Relaxed structures from a DFT study of these cases:
- Pd (Fm-3m)
- pseudomorphic Pd on Ti(0001)

They can include metastable forms and reference structures, such as a clean host or a free molecule. Learned potentials proposed many of the starting structures, and made any amorphous part.

Whole layers (PdTi8, net moment 1.3 μB), relaxed in r2SCAN+rVV10 with the first 2 atoms held:
9
Lattice="2.928 0 0 1.464 2.5357 0 0 0 38.2" pbc="T T F"
Ti 0 0 2
Ti 2.928 1.691 4.313
Ti 0 0 6.679
Ti 2.928 1.691 8.987
Ti 2.928 0.001 11.301
Ti 2.928 1.692 13.602
Ti 2.928 0.002 15.968
Ti 2.928 1.693 18.199
Pd 2.928 0.002 20.208

Whole layers (PdTi8, net moment 1.3 μB), relaxed in r2SCAN+rVV10 with the first 2 atoms held:
9
Lattice="2.928 0 0 1.464 2.5357 0 0 0 38.2" pbc="T T F"
Ti 0 0 2
Ti 2.928 1.691 4.313
Ti 1.464 2.534 6.678
Ti 2.928 1.687 8.987
Ti 1.464 2.532 11.299
Ti 2.928 1.686 13.604
Ti 1.464 2.53 15.967
Ti 2.928 1.684 18.192
Pd 1.464 0.838 20.174

Whole layers (PdTi8, net moment 0.7 μB), relaxed in PBEsol with the first 2 atoms held:
9
Lattice="2.9011 0 0 1.4506 2.5124 0 0 0 37.8489" pbc="T T F"
Ti 0 0 1.982
Ti 2.901 1.675 4.273
Ti 0 0 6.593
Ti 2.901 1.675 8.891
Ti 0 0 11.18
Ti 2.901 1.675 13.474
Ti 0 0 15.804
Ti 2.901 1.674 18.023
Pd 1.451 0.837 20.007

Whole layers (PdTi8, net moment 0.6 μB), relaxed in rev-vdW-DF2 with the first 2 atoms held:
9
Lattice="2.9159 0 0 1.458 2.5253 0 0 0 38.0422" pbc="T T F"
Ti 0 0 1.992
Ti 2.916 1.683 4.295
Ti 1.458 2.524 6.628
Ti 2.916 1.681 8.939
Ti 1.458 2.522 11.238
Ti 2.916 1.68 13.545
Ti 1.458 2.521 15.887
Ti 2.916 1.68 18.115
Pd 1.458 0.838 20.12

Whole layers (PdTi8, net moment 1.1 μB), relaxed in RPBE with the first 2 atoms held:
9
Lattice="2.9669 0 0 1.4835 2.5694 0 0 0 38.7077" pbc="T T F"
Ti 0 0 2.027
Ti 2.967 1.713 4.37
Ti 2.967 0.002 6.75
Ti 2.967 1.716 9.098
Ti 2.967 0.005 11.445
Ti 2.967 1.719 13.787
Ti 2.967 0.007 16.183
Ti 2.967 1.72 18.444
Pd 1.483 0.864 20.473

Whole layers (Pd2Ti8, net moment 1.3 μB), relaxed in r2SCAN+rVV10 with the first 2 atoms held:
10
Lattice="2.928 0 0 1.464 2.5357 0 0 0 38.2" pbc="T T F"
Ti 0 0 2
Ti 2.928 1.691 4.313
Ti 2.928 0.002 6.681
Ti 2.928 1.694 8.986
Ti 2.928 0.005 11.308
Ti 2.928 1.698 13.599
Ti 2.928 0.011 15.971
Ti 2.928 1.703 18.225
Pd 1.464 0.859 20.216
Pd 2.928 1.705 22.421

Whole layers (Pd2Ti8, net moment 1.3 μB), relaxed in r2SCAN+rVV10 with the first 2 atoms held:
10
Lattice="2.928 0 0 1.464 2.5357 0 0 0 38.2" pbc="T T F"
Ti 0 0 2
Ti 2.928 1.691 4.313
Ti 1.464 2.532 6.679
Ti 2.928 1.683 8.985
Ti 1.464 2.525 11.306
Ti 2.928 1.677 13.596
Ti 1.464 2.52 15.97
Ti 2.928 1.674 18.221
Pd 1.464 0.827 20.218
Pd 1.464 2.518 22.458

Whole layers (Pd2Ti8, net moment 0.7 μB), relaxed in PBEsol with the first 2 atoms held:
10
Lattice="2.9011 0 0 1.4506 2.5124 0 0 0 37.8489" pbc="T T F"
Ti 0 0 1.982
Ti 2.901 1.675 4.273
Ti 1.45 2.512 6.593
Ti 2.901 1.673 8.887
Ti 1.45 2.51 11.181
Ti 2.901 1.671 13.46
Ti 1.45 2.508 15.8
Ti 2.901 1.67 18.037
Pd 1.45 0.832 20.035
Pd 2.901 1.67 22.233

Whole layers (Pd2Ti8, net moment 0.6 μB), relaxed in rev-vdW-DF2 with the first 2 atoms held:
10
Lattice="2.9159 0 0 1.458 2.5253 0 0 0 38.0422" pbc="T T F"
Ti 0 0 1.992
Ti 2.916 1.683 4.295
Ti 2.916 0.002 6.629
Ti 2.916 1.686 8.937
Ti 2.916 0.003 11.244
Ti 2.916 1.687 13.537
Ti 2.916 0.004 15.888
Ti 2.916 1.686 18.133
Pd 1.458 0.844 20.148
Pd 2.916 1.685 22.388

Whole layers (Pd2Ti8, net moment 1.1 μB), relaxed in RPBE with the first 2 atoms held:
10
Lattice="2.9669 0 0 1.4835 2.5694 0 0 0 38.7077" pbc="T T F"
Ti 0 0 2.027
Ti 2.967 1.713 4.37
Ti 1.483 2.568 6.751
Ti 2.967 1.71 9.095
Ti 1.483 2.566 11.45
Ti 2.967 1.708 13.778
Ti 1.483 2.564 16.181
Ti 2.967 1.707 18.464
Pd 1.483 0.851 20.503
Pd 2.967 1.707 22.783

Whole layers (Pd3Ti8, net moment 1.8 μB), relaxed in r2SCAN+rVV10 with the first 2 atoms held:
11
Lattice="2.928 0 0 1.464 2.5357 0 0 0 38.2" pbc="T T F"
Ti 0 0 2
Ti 2.928 1.691 4.313
Ti 1.464 2.534 6.679
Ti 2.928 1.688 8.986
Ti 1.464 2.533 11.303
Ti 2.928 1.688 13.601
Ti 1.464 2.534 15.973
Ti 2.928 1.69 18.2
Pd 1.464 0.847 20.201
Pd 2.928 1.693 22.401
Pd 2.928 0.005 24.548

Whole layers (Pd3Ti8, net moment 1.8 μB), relaxed in r2SCAN+rVV10 with the first 2 atoms held:
11
Lattice="2.928 0 0 1.464 2.5357 0 0 0 38.2" pbc="T T F"
Ti 0 0 2
Ti 2.928 1.691 4.313
Ti 2.928 0.002 6.678
Ti 2.928 1.694 8.984
Ti 2.928 0.005 11.3
Ti 2.928 1.698 13.599
Ti 2.928 0.01 15.97
Ti 2.928 1.702 18.198
Pd 1.464 0.858 20.196
Pd 2.928 1.705 22.391
Pd 1.464 0.86 24.529

Whole layers (Pd3Ti8, net moment 0.7 μB), relaxed in PBEsol with the first 2 atoms held:
11
Lattice="2.9011 0 0 1.4506 2.5124 0 0 0 37.8489" pbc="T T F"
Ti 0 0 1.982
Ti 2.901 1.675 4.273
Ti 0 0 6.594
Ti 2.901 1.675 8.89
Ti 0 0 11.181
Ti 2.901 1.675 13.469
Ti 0 0 15.813
Ti 2.901 1.675 18.028
Pd 1.451 0.838 20.038
Pd 2.901 1.675 22.234
Pd 2.901 0.001 24.381

Whole layers (Pd3Ti8, net moment 0.6 μB), relaxed in rev-vdW-DF2 with the first 2 atoms held:
11
Lattice="2.9159 0 0 1.458 2.5253 0 0 0 38.0422" pbc="T T F"
Ti 0 0 1.992
Ti 2.916 1.683 4.295
Ti 0 0 6.629
Ti 2.916 1.683 8.938
Ti 0 0 11.241
Ti 2.916 1.683 13.542
Ti 0 0 15.899
Ti 2.916 1.683 18.123
Pd 1.458 0.842 20.149
Pd 2.916 1.684 22.381
Pd 0 0 24.567

Whole layers (Pd3Ti8, net moment 0.8 μB), relaxed in RPBE with the first 2 atoms held:
11
Lattice="2.9669 0 0 1.4835 2.5694 0 0 0 38.7077" pbc="T T F"
Ti 0 0 2.027
Ti 2.967 1.713 4.37
Ti 0 0 6.749
Ti 2.967 1.713 9.094
Ti 0 0 11.445
Ti 2.967 1.713 13.779
Ti 0 0 16.187
Ti 2.967 1.713 18.447
Pd 1.483 0.857 20.494
Pd 2.967 1.713 22.771
Pd 0 0 24.991

Whole layers (PdTi8, net moment 0.5 μB), relaxed in r2SCAN+rVV10 with the first 2 atoms held:
9
Lattice="2.928 0 0 1.464 2.5357 0 0 0 38.2" pbc="T T F"
Ti 0 0 2
Ti 2.928 1.691 4.313
Ti 0 0 6.683
Ti 2.928 1.691 8.995
Ti 2.928 0.001 11.289
Ti 2.928 1.691 13.666
Ti 2.928 0.001 15.889
Pd 2.928 1.692 18.058
Ti 2.928 0.001 20.14

Whole layers (PdTi8, net moment 2.9 μB), relaxed in r2SCAN+rVV10 with the first 2 atoms held:
9
Lattice="2.928 0 0 1.464 2.5357 0 0 0 38.2" pbc="T T F"
Ti 0 0 2
Ti 2.928 1.691 4.313
Ti 2.928 0.004 6.681
Ti 2.928 1.697 8.99
Ti 2.928 0.009 11.285
Ti 2.928 1.701 13.657
Ti 2.928 0.012 15.88
Pd 2.928 1.702 18.068
Ti 1.464 0.859 20.181

Whole layers (PdTi8, net moment 0.8 μB), relaxed in PBEsol with the first 2 atoms held:
9
Lattice="2.9011 0 0 1.4506 2.5124 0 0 0 37.8489" pbc="T T F"
Ti 0 0 1.982
Ti 2.901 1.675 4.273
Ti 0 0 6.598
Ti 2.901 1.675 8.892
Ti 1.451 2.512 11.175
Ti 2.901 1.675 13.512
Ti 1.451 2.512 15.73
Pd 2.901 1.674 17.89
Ti 1.451 2.512 19.978

Whole layers (PdTi8, net moment 0.9 μB), relaxed in rev-vdW-DF2 with the first 2 atoms held:
9
Lattice="2.9159 0 0 1.458 2.5253 0 0 0 38.0422" pbc="T T F"
Ti 0 0 1.992
Ti 2.916 1.683 4.295
Ti 1.458 2.525 6.632
Ti 2.916 1.683 8.938
Ti 1.458 2.524 11.232
Ti 2.916 1.683 13.581
Ti 1.458 2.524 15.808
Pd 2.916 1.682 17.985
Ti 1.458 2.524 20.099

Whole layers (PdTi8, net moment 0.6 μB), relaxed in RPBE with the first 2 atoms held:
9
Lattice="2.9669 0 0 1.4835 2.5694 0 0 0 38.7077" pbc="T T F"
Ti 0 0 2.027
Ti 2.967 1.713 4.37
Ti 0 0 6.752
Ti 2.967 1.714 9.099
Ti 2.967 0.001 11.431
Ti 2.967 1.714 13.832
Ti 2.967 0.001 16.089
Pd 2.967 1.714 18.302
Ti 2.967 0.002 20.434
